Relaxed crystal structures

CaLaNi17 (R3m), relaxed in r2SCAN:
{"group": "R3m", "cell": {"a": 8.3, "c": 12.003}, "sites": [["Ca", "3a", 0, 0, -0.0003], ["La", "3a", 0, 0, 0.3152], ["Ni", "3a", 0, 0, 0.562], ["Ni", "3a", 0, 0, 0.7568], ["Ni", "9b", 0.1643, 0.8357, 0.8364], ["Ni", "9b", 0.1677, 0.8323, 0.4933], ["Ni", "9b", 0.1687, 0.8313, 0.1474], ["Ni", "18c", 0.0007, 0.2878, 0.6594]]}
